Relaxed structures: GaAs0.375Sb0.625/In0.25Ga0.75As on GaAs0.375Sb0.625(110)

Each layer is strained to the substrate's lattice, and an alloy is one quasirandom cell.

Bulk In0.25Ga0.75As, strained in its (110) plane (16 As, 12 Ga and 4 In atoms), relaxed in r2SCAN+rVV10:
32
Lattice="8.3962 0 0 0 11.874 0 0 0 8.0243" pbc="T T T"
As 6.295 4.529 0.907
As 2.1 4.555 0.923
As 2.198 10.379 0.906
Ga 4.217 11.824 0.946
Ga 4.217 5.95 0.951
Ga 8.376 5.953 0.955
As 6.205 10.291 0.993
In 8.38 11.814 0.951
As 4.199 1.32 3.003
In 2.118 2.957 3.021
In 6.278 2.956 3.021
As 4.29 7.333 3.019
As 8.303 7.359 3.009
In 2.114 8.852 3.032
Ga 6.278 8.856 3.031
As 8.395 1.406 3.101
As 6.297 10.378 5.037
As 2.11 4.577 5.09
As 6.285 4.55 5.107
Ga 4.216 5.945 5.059
Ga 8.376 5.956 5.061
As 2.093 10.466 5.115
Ga 4.211 11.835 5.067
Ga 8.38 11.852 5.083
As 8.387 1.614 6.947
As 4.214 1.528 7.02
Ga 2.113 3.01 7.003
Ga 6.287 2.995 7.004
As 0.002 7.484 7.02
As 4.195 7.46 7.002
Ga 2.117 8.884 7.001
Ga 6.28 8.866 7.006

A superlattice of the two layers (44 As, 56 Ga, 8 In and 20 Sb atoms), relaxed in r2SCAN:
128
Lattice="8.3962 0 0 0 11.874 0 0 0 32.8589" pbc="T T T"
Ga 0.107 5.905 0.945
Ga 4.088 5.908 0.952
Sb 6.296 10.492 1.03
Ga 0.003 0.203 1.091
Ga 4.192 0.205 1.066
As 2.099 4.41 1.052
Sb 6.295 4.432 1.089
Sb 2.097 10.487 1.097
As 4.168 1.58 3.141
Sb 0.043 7.403 3.106
Sb 4.154 7.403 3.111
Ga 6.296 8.895 3.1
As 0.029 1.583 3.153
Ga 2.099 3.024 3.158
Ga 6.296 2.928 3.263
Ga 2.099 9.021 3.265
Ga 0.097 0.07 5.117
Ga 4.1 0.07 5.114
As 2.099 4.449 5.212
As 6.296 4.445 5.215
Ga 0.003 5.809 5.187
Ga 4.194 5.808 5.187
As 2.098 10.495 5.214
Sb 6.297 10.464 5.186
Ga 6.296 3.069 7.233
Ga 2.1 9.056 7.227
Sb 0.027 1.572 7.285
Sb 4.171 1.568 7.293
Ga 2.1 3.153 7.325
Sb 0.035 7.418 7.284
Sb 4.163 7.419 7.28
Ga 6.297 8.947 7.336
Ga 0.118 5.908 9.441
Ga 4.081 5.91 9.434
Ga 0.002 0.172 9.513
Ga 4.196 0.171 9.532
As 2.101 4.444 9.45
Sb 6.297 4.462 9.462
Sb 2.098 10.485 9.467
Sb 6.299 10.477 9.484
As 0.029 1.585 11.529
Ga 2.099 3.01 11.523
As 4.171 1.587 11.558
Ga 6.299 2.925 11.629
Sb 0.044 7.411 11.577
Sb 4.158 7.422 11.561
Ga 6.302 8.898 11.571
Ga 2.099 9.026 11.656
Ga 0.099 0.1 13.5
Ga 4.104 0.099 13.536
As 2.109 4.426 13.59
As 6.293 4.435 13.601
Ga 0.008 5.797 13.638
Ga 4.196 5.792 13.601
As 2.101 10.514 13.608
Sb 6.3 10.496 13.64
Sb 0.016 1.619 15.643
Ga 2.121 9.035 15.614
Ga 6.281 3.126 15.674
Ga 2.122 3.159 15.721
Sb 0.019 7.437 15.721
Sb 4.179 7.396 15.688
Sb 4.191 1.536 15.756
Ga 6.275 8.951 15.78
As 6.297 4.52 17.706
As 2.198 10.332 17.688
As 2.101 4.553 17.759
Ga 4.217 11.745 17.841
In 8.377 11.74 17.813
Ga 4.214 5.905 17.866
Ga 8.381 5.907 17.871
As 6.202 10.243 17.864
In 2.118 2.9 19.825
In 6.278 2.91 19.808
In 2.112 8.801 19.828
As 4.201 1.277 19.859
As 8.393 1.362 19.939
As 4.291 7.3 19.899
As 8.3 7.324 19.888
Ga 6.278 8.805 19.891
As 2.109 4.52 21.913
As 6.285 4.494 21.919
Ga 4.214 5.892 21.916
Ga 8.376 5.904 21.915
As 6.298 10.34 21.879
As 2.095 10.418 21.923
Ga 4.212 11.791 21.916
Ga 8.381 11.809 21.924
As 8.387 1.564 23.799
Ga 6.286 2.945 23.829
Ga 2.11 2.963 23.84
Ga 2.117 8.841 23.824
Ga 6.282 8.824 23.842
As 4.211 1.484 23.864
As 0.002 7.437 23.862
As 4.197 7.413 23.85
As 2.099 4.502 25.792
As 6.296 4.479 25.759
Ga 4.216 5.898 25.815
Ga 8.377 5.902 25.811
As 2.196 10.337 25.759
As 6.205 10.256 25.845
Ga 4.215 11.784 25.813
In 8.381 11.779 25.845
As 4.2 1.276 27.877
In 2.119 2.915 27.91
In 6.276 2.917 27.887
As 4.291 7.281 27.878
As 8.3 7.315 27.851
In 2.115 8.799 27.879
Ga 6.275 8.808 27.864
As 8.394 1.363 28.014
Ga 4.216 5.907 29.927
Ga 8.375 5.913 29.896
As 6.296 10.317 29.864
Ga 4.206 11.773 29.934
As 2.103 4.544 29.983
As 6.291 4.507 29.981
As 2.096 10.407 29.968
Ga 8.385 11.778 29.987
As 4.19 1.526 31.834
Ga 6.298 2.886 31.831
As 0.017 7.423 31.849
Ga 6.297 8.819 31.831
As 0.006 1.525 31.876
Ga 2.097 2.959 31.883
As 4.179 7.431 31.863
Ga 2.097 8.847 31.863
